Computed properties of KO8 (F222)

This crystal was derived from NaO8 (C2; itself a constructed crystal) by replacing Na by K.

How was it computed?
Structure relaxed by PBEsol in our DFT code. Relaxed separately: LDA (GPAW).

Computing times, on virtual CPUs of a shared AMD EPYC server
Method | k-points | One run
PBEsol (our DFT code) | 7×7×7 | 37 s on 1 CPU
LDA (GPAW) | 7×7×7 | not given
One run is the wall time to compute the 9-atom cell from scratch, at fixed geometry with those k-points, plus any analysis of its bands, orbitals and charges, which differs between methods.

The relaxed crystal lies within 0.1 Å of the higher symmetry I-4m2. In a test of crystals so near a higher symmetry, about one in twenty had stopped over 1 meV per atom short of its minimum. PBEsol: This metal's phonons change too much with the k-mesh or smearing to give. The density of states is a broadened average over interpolated bands, and can be 20% or more from the value at the Fermi level itself.

Where are the atoms?
The crystal is orthorhombic (F222). Its primitive cell in extended XYZ format, in Å:
9
Lattice="3.5808 -3.5674 -0.3138 3.5808 3.5674 -0.3138 -3.1146 0 5.6349" pbc="T T T"
O 2.052 0.038 3.117
O 1.995 0.038 1.891
O 2.102 -3.095 3.112
O 1.945 -3.095 1.895
O 3.524 -1.503 1.757
O 0.523 -1.503 3.251
O 3.631 -1.553 2.978
O 0.416 -1.553 2.029
K 3.581 -3.312 -0.314

What does the calculation predict?
Method | Formation energy (eV/atom) | Volume per atom (Å³) | Density of states at E_F (states/eV per atom)
PBEsol | −0.392 | 15.22 | 0.41
LDA | −0.629 | 13.46 | 0.30

It has no band gap in PBEsol, and the states at the Fermi level are mainly O p. OptPBE-vdW in the program VASP has no result, as it relaxes the crystal to another structure. rVV10 in the program VASP has no result, as it relaxes the crystal to another structure.

What is known of its stability?
At 0 K, PBEsol finds it unstable, with imaginary vibration at the zone centre (down to 176i cm⁻¹).